Relaxed surfaces of Ni2TiO4 (Fd-3m)

Miller indices refer to the conventional cell with roughly a = 8.3 Å. A slab's termination, or an adsorbate's site, needn't be the most stable one. Unless it was free, the lattice is the bulk crystal's, which may come from another functional.

A (100) slab (12 Ni, 24 O and 6 Ti atoms, net moment 24 μB), relaxed in r2SCAN+U:
42
Lattice="5.9057 0 0 0 5.9057 0 0 0 27.2661" pbc="T T F"
O 3.079 5.849 7.251
O 5.78 5.849 7.251
Ni 1.476 5.107 7.524
Ti 4.429 5.861 8.363
O 4.429 4.275 9.436
O 1.476 4.355 9.357
O 4.429 1.541 9.452
Ni 0.017 2.892 9.526
Ni 2.936 2.892 9.526
O 1.476 1.502 9.553
Ti 1.476 5.885 10.498
Ni 4.429 1.448 11.529
Ni 4.429 4.407 11.521
O 2.981 2.943 11.554
O 5.878 2.943 11.554
O 2.984 5.878 11.555
O 5.875 5.878 11.555
Ti 1.476 2.925 12.613
O 4.429 1.415 13.602
O 4.429 4.434 13.604
Ni 0 5.875 13.633
Ni 2.953 5.875 13.633
O 1.476 1.415 13.664
O 1.476 4.434 13.662
Ti 4.429 2.925 14.653
Ni 1.476 1.448 15.737
O 0.028 2.943 15.712
O 2.925 2.943 15.712
Ni 1.476 4.407 15.745
O 0.031 5.878 15.711
O 2.922 5.878 15.711
Ti 4.429 5.885 16.768
O 4.429 1.502 17.713
Ni 2.97 2.892 17.74
Ni 5.889 2.892 17.74
O 1.476 1.541 17.814
O 1.476 4.275 17.831
O 4.429 4.355 17.909
Ti 1.476 5.861 18.903
Ni 4.429 5.107 19.742
O 0.126 5.849 20.015
O 2.827 5.849 20.015

A (100) slab (12 Ni, 24 O and 6 Ti atoms, net moment 22.7 μB), relaxed in r2SCAN+U with the first 14 atoms held:
42
Lattice="5.9057 0 0 0 5.9057 0 0 0 26.203" pbc="T T F"
Ni 4.429 1.476 11.545
O 2.98 2.953 11.526
O 5.879 2.953 11.526
Ni 4.429 4.429 11.545
O 2.98 0 11.564
O 5.879 0 11.564
Ti 1.476 2.953 12.589
Ni 0 0 13.633
Ni 2.953 0 13.633
O 4.429 1.449 13.614
O 4.429 4.456 13.614
O 1.476 1.449 13.652
O 1.476 4.456 13.652
Ti 4.429 2.953 14.677
O 0.136 0 7.417
O 2.82 0 7.417
O 0.293 2.953 7.439
O 2.663 2.953 7.439
Ni 1.478 1.47 7.452
Ni 1.478 4.436 7.452
Ti 4.431 0 8.325
Ni 2.968 2.953 9.404
Ni 5.893 2.953 9.405
O 1.478 1.52 9.508
O 4.431 1.485 9.456
O 1.478 4.386 9.508
O 4.431 4.421 9.456
Ti 1.48 0 10.483
O 2.776 0 15.698
Ni 1.471 1.538 15.692
Ni 1.471 4.368 15.692
O 0.033 2.953 15.756
O 2.952 2.953 15.78
O 5.893 0 16.009
Ti 4.192 0 16.854
Ni 0.02 2.953 17.816
O 4.568 1.421 17.94
O 1.553 1.584 17.899
Ni 3.081 2.953 17.856
O 1.553 4.322 17.899
O 4.568 4.485 17.94
Ti 0.627 0 18.02

A (210) slab (24 Ni, 48 O and 12 Ti atoms, net moment 48 μB), relaxed in r2SCAN+U with the first 34 atoms held:
84
Lattice="8.352 0 0 -4.176 9.3378 0 0 0 25.9565" pbc="T T F"
Ni 4.176 3.735 11.111
O 6.245 3.71 11.119
O 2.107 3.761 11.102
Ni -2.088 8.404 11.111
O -0.019 8.413 11.136
O 4.195 8.395 11.085
Ti 1.044 2.334 11.578
Ni 4.176 0.934 12.044
O 6.245 0.959 12.036
Ni 2.088 5.603 12.044
O 4.157 5.594 12.019
O 2.107 0.908 12.053
O 0.019 5.611 12.07
Ti 3.132 8.871 12.511
O -0.019 2.81 13.004
O 4.195 2.793 12.953
Ni 6.264 2.801 12.978
O 2.069 7.445 12.987
O -2.069 7.496 12.97
Ni 0 7.47 12.978
Ti 5.22 6.07 13.445
O 0.019 0.009 13.938
Ni 2.088 0 13.912
O -2.069 4.643 13.921
Ni 0 4.669 13.912
O 2.069 4.694 13.903
O -0.019 9.329 13.886
Ti 3.132 3.268 14.379
Ni 0 1.868 14.846
O 6.283 1.893 14.837
O 0.019 6.528 14.82
Ni 2.088 6.536 14.846
O 2.069 1.842 14.854
O 4.157 6.545 14.871
O 4.222 2.055 7.29
O 5.916 5.333 7.286
Ni 5.731 1.036 7.652
Ti 5.112 3.98 7.881
O 6.488 2.723 8.308
Ni -2.054 7.262 8.257
O -0.052 7.588 8.312
O 1.895 2.956 8.355
O 4.405 7.572 8.373
Ni 0.011 2.935 8.537
Ti 3.047 1.62 8.734
O 2.124 0.102 9.071
O 6.304 0.056 9.121
O 4.081 4.623 9.248
Ni -4.096 9.239 9.242
O 0.018 4.694 9.312
Ni 2.011 4.701 9.318
Ti 1 7.919 9.639
O 2.101 6.487 10.138
Ni 4.169 6.556 10.069
O -0.014 1.791 10.153
O 4.189 1.898 10.18
Ni 6.292 1.851 10.22
O -2.105 6.593 10.171
Ti -1.065 5.168 10.667
Ti 5.255 0.454 15.274
O 0.026 3.687 15.766
O 4.221 3.821 15.754
Ni 6.315 3.833 15.78
O 2.085 8.363 15.784
O -2.109 8.461 15.824
Ni 4.174 8.407 15.893
Ti -1.012 7.031 16.307
Ni 2.085 0.933 16.66
O -2.073 5.653 16.665
Ni 4.254 5.689 16.684
O 4.163 0.838 16.767
O 0.041 0.995 16.766
O 2.026 5.472 16.921
Ti 1.065 3.92 17.29
Ni 4.202 2.722 17.374
O 6.06 2.818 17.449
O 2.342 2.659 17.554
Ni 2.111 7.321 17.57
O 3.973 7.35 17.555
O 0.086 7.535 17.749
Ti 7.365 1.817 18.12
Ni 0.615 9.228 18.367
O 0.027 3.284 18.668
O 6.337 0.589 19.018

A (310) slab (32 Ni, 64 O and 16 Ti atoms, net moment 64 μB), relaxed in r2SCAN+U:
112
Lattice="8.352 0 0 0 13.2056 0 0 0 26.6333" pbc="T T F"
O 4.128 8.878 7.384
O 8.296 1.869 7.707
O 1.632 4.26 7.941
O 2.045 10.77 7.991
Ni 0.215 10.594 8.236
Ti 3.123 9.277 8.595
O 8.228 12.389 8.619
Ti 1 2.716 8.66
Ni 2.393 5.758 8.679
Ni 1.836 12.602 8.716
O 4.274 6.089 8.784
O 1.957 7.764 9.195
O 2.253 1.212 9.259
O 6.05 1.337 9.438
O 6.492 7.973 9.366
Ni 4.149 1.467 9.524
Ni 0.042 7.912 9.492
Ti 7.233 0.058 9.897
Ti 5.326 6.648 9.995
O 8.32 9.855 9.986
O 4.258 9.961 10.042
O 4.218 3.301 10.128
Ni 6.245 3.268 10.085
O 8.24 3.338 10.132
Ni 6.239 9.812 10.058
O 6.207 11.841 10.595
O 2.132 11.908 10.621
O 6.376 5.215 10.664
O 2.062 5.308 10.66
Ni 0.048 5.196 10.77
Ni 4.176 11.823 10.758
O 4.125 0.563 11.31
O 8.345 0.637 11.275
Ni 2.064 0.665 11.292
O 0.071 7.196 11.334
Ni 2.155 7.245 11.268
Ti 1.066 10.578 11.34
Ti 3.139 3.978 11.38
O 4.185 7.306 11.381
O 2.068 2.589 11.987
Ni 8.35 2.608 11.993
O 6.285 2.658 12.047
O 2.108 9.231 11.983
Ni 4.191 9.231 11.98
O 6.278 9.278 12.012
Ti 5.236 1.284 12.63
Ti 7.322 7.899 12.649
Ni 6.28 11.231 12.649
Ni 6.271 4.629 12.667
O 8.346 4.614 12.701
O 4.22 4.676 12.711
O 4.21 11.202 12.66
O 8.347 11.221 12.664
O 2.076 0.002 13.279
Ni 4.182 6.615 13.331
O 2.12 6.651 13.303
Ni 0.006 13.193 13.303
O 6.296 13.157 13.33
O 6.252 6.601 13.355
O 0.044 1.927 13.922
O 4.17 1.989 13.932
Ni 2.095 1.974 13.966
Ti 1.06 5.319 14.004
O 0.034 8.606 13.974
Ni 2.104 8.577 13.984
O 4.171 8.588 13.969
Ti 3.146 11.909 13.984
O 2.109 3.945 14.587
Ni 4.174 3.995 14.641
O 6.244 4.014 14.647
O 2.102 10.53 14.621
Ni 0.015 10.577 14.653
O 6.284 10.577 14.65
Ti 7.315 2.625 15.253
Ni 6.24 5.938 15.342
O 8.301 6.04 15.323
Ti 5.242 9.231 15.293
O 0.009 12.503 15.253
O 4.247 12.612 15.299
O 4.169 5.966 15.358
Ni 6.331 12.563 15.366
Ni 4.224 1.407 15.863
Ni 0 7.985 15.875
O 6.238 1.294 15.973
O 2.2 1.388 15.969
O 6.308 7.901 16.012
O 2.031 7.968 16.038
O 0.042 3.302 16.505
Ni 2.07 3.335 16.548
O 4.064 3.265 16.501
O 0.082 9.847 16.592
Ni 2.063 9.996 16.575
O 4.145 9.954 16.647
Ti 1.15 13.16 16.638
Ti 3.057 6.545 16.736
Ni 8.325 5.136 17.109
Ni 4.218 11.896 17.142
O 1.874 5.266 17.195
O 2.316 11.836 17.267
O 6.429 5.391 17.375
O 6.133 12.045 17.438
O 0.098 0.514 17.849
Ni 6.012 7.206 17.918
Ni 6.569 0.845 17.954
Ti 5.176 3.887 17.973
O 4.052 7.419 18.014
Ti 7.299 10.532 18.039
Ni 4.391 9.215 18.397
O 6.221 9.038 18.642
O 5.808 2.343 18.693
O 4.12 4.733 18.926
O 8.303 10.931 19.25

A (311) slab (20 Ni, 40 O and 10 Ti atoms, net moment 40 μB), relaxed in r2SCAN+U with the first 23 atoms held:
70
Lattice="5.9057 0 0 -2.9529 9.7936 0 0 0 26.6788" pbc="T T F"
O -0.027 0.882 11.162
O 2.98 0.882 11.162
O -1.476 5.755 11.15
Ni 4.429 2.226 11.774
O -0.027 3.569 12.386
O 2.98 3.569 12.386
O -1.476 8.474 12.432
O 1.476 8.491 12.398
Ti 1.476 6.677 12.718
Ni 0 0 13.033
Ni 2.953 0 13.033
Ni -1.476 4.897 13.033
Ti 1.476 3.116 13.348
O 4.429 1.319 13.634
O 1.476 1.303 13.669
O -0.027 6.224 13.68
O 2.98 6.224 13.68
Ni -1.476 7.568 14.292
O 4.429 4.039 14.916
O -0.027 8.911 14.905
O 2.98 8.911 14.905
O 1.476 4.023 14.951
Ti 4.429 2.226 15.237
O -0.111 3.04 7.326
O 3.064 3.04 7.326
O -1.476 7.491 7.494
O 1.476 7.767 7.566
Ti -1.476 5.728 7.748
Ni 1.476 3.867 8.002
Ni 0.001 8.862 8.076
Ni 2.952 8.862 8.076
Ti 4.429 2.343 8.194
O 4.429 0.399 8.514
O 1.476 0.292 8.631
O 0.022 5.393 8.674
O 2.931 5.393 8.674
Ni 1.476 6.716 9.25
O 1.476 3.129 9.87
O 4.429 3.149 9.932
O 0.04 8.039 9.932
O 2.913 8.039 9.932
Ti 1.476 1.291 10.157
Ni -0.002 4.43 10.507
Ni 2.955 4.43 10.507
Ni 1.476 9.387 10.492
Ti -1.476 7.562 10.836
O 1.476 5.764 11.136
Ni 1.476 0.446 15.546
Ni 0.004 5.334 15.542
Ni 2.949 5.334 15.542
Ti 1.476 8.475 15.833
O 0.022 1.737 16.172
O 2.931 1.737 16.172
O -1.476 6.659 16.182
O 1.476 6.672 16.199
Ni 1.476 3.094 16.86
O 0.065 4.487 17.466
O 2.887 4.487 17.466
O -1.476 9.313 17.513
O 1.476 9.41 17.485
Ti -1.476 7.518 17.805
Ni 0.026 0.975 18.045
Ni 2.927 0.975 18.045
Ni 1.476 5.793 18.029
Ti 4.429 3.827 18.258
O 1.476 2.07 18.571
O 4.429 2.1 18.724
O 0.04 7.075 18.779
O 2.913 7.075 18.779
Ni 1.476 8.27 18.966

A (110) slab (32 Ni, 64 O and 16 Ti atoms, net moment 64 μB), relaxed in r2SCAN+U:
112
Lattice="10.229 0 0 3.4097 9.644 0 0 0 26.5654" pbc="T T F"
O 8.39 2.433 7.716
O 4.981 7.255 7.716
O 10 0.137 7.753
Ni 8.099 0.438 7.763
O 6.59 4.959 7.753
Ni 4.689 5.26 7.763
Ti 6.925 3.211 8.562
Ti 3.515 8.033 8.562
O 4.872 3.453 8.687
O 11.691 8.275 8.687
O 6.568 1.121 8.75
Ti 10.166 1.885 8.757
O 3.159 5.943 8.75
Ti 6.756 6.707 8.757
O 1.715 1.455 8.948
O 10.373 3.717 8.911
O 8.534 6.277 8.948
O 6.963 8.539 8.911
Ni 5.052 0.024 9.07
Ni 3.323 2.439 9.051
Ni 11.872 4.846 9.07
Ni 10.143 7.261 9.051
Ni 2.46 0.027 10.218
O 7.592 3.667 10.209
Ni 9.279 4.849 10.218
O 4.183 8.489 10.209
Ni 7.638 0.035 10.295
O 9.304 1.26 10.299
Ni 4.228 4.857 10.295
O 5.895 6.082 10.299
O 4.158 1.218 10.368
O 2.581 3.704 10.388
O 10.977 6.04 10.368
O 9.401 8.526 10.388
Ni 10.173 0.05 11.721
Ni 8.461 2.464 11.72
Ni 6.764 4.872 11.721
Ni 5.052 7.286 11.72
O 1.64 1.196 11.79
O 6.816 1.237 11.77
Ti 5.093 1.873 11.816
Ti 1.609 3.03 11.821
O 5.07 3.712 11.774
O 10.119 3.674 11.78
O 8.459 6.018 11.79
O 3.406 6.059 11.77
Ti 11.912 6.695 11.816
Ti 8.428 7.852 11.821
O 6.709 8.496 11.78
O 11.89 8.534 11.774
Ni 2.503 0.046 13.244
O 9.325 1.257 13.195
O 7.601 3.654 13.186
Ni 9.322 4.868 13.244
O 5.915 6.079 13.195
O 4.191 8.476 13.186
Ni 7.618 0.046 13.254
O 4.21 1.257 13.302
O 2.486 3.654 13.311
Ni 4.208 4.868 13.254
O 11.03 6.079 13.302
O 9.305 8.476 13.311
O 1.702 1.237 14.728
O 6.754 1.196 14.708
Ti 10.207 1.873 14.682
Ti 6.723 3.03 14.677
O 5.004 3.674 14.718
O 10.185 3.712 14.723
O 3.345 6.018 14.708
O 8.521 6.059 14.728
Ti 6.797 6.695 14.682
Ti 3.314 7.852 14.677
O 6.775 8.534 14.723
O 11.824 8.496 14.718
Ni 5.059 0.05 14.776
Ni 3.347 2.464 14.778
Ni 11.878 4.872 14.776
Ni 10.166 7.286 14.778
O 9.273 1.218 16.13
O 7.696 3.704 16.11
O 5.863 6.04 16.13
O 4.286 8.526 16.11
Ni 2.523 0.035 16.203
O 4.19 1.26 16.198
Ni 9.343 4.857 16.203
O 11.009 6.082 16.198
Ni 7.575 0.027 16.28
O 2.478 3.667 16.289
Ni 4.165 4.849 16.28
O 9.297 8.489 16.289
Ni 10.167 0.024 17.427
Ni 8.438 2.439 17.447
Ni 6.757 4.846 17.427
Ni 5.028 7.261 17.447
O 6.83 1.455 17.549
O 3.42 6.277 17.549
O 5.258 3.717 17.587
O 12.078 8.539 17.587
O 1.454 1.121 17.747
Ti 5.052 1.885 17.741
O 8.273 5.943 17.747
Ti 11.871 6.707 17.741
O 9.986 3.453 17.811
O 6.577 8.275 17.811
Ti 1.811 3.211 17.936
Ti 8.63 8.033 17.936
O 4.885 0.137 18.745
Ni 2.984 0.438 18.735
O 11.705 4.959 18.745
Ni 9.804 5.26 18.735
O 3.276 2.433 18.782
O 10.095 7.255 18.782
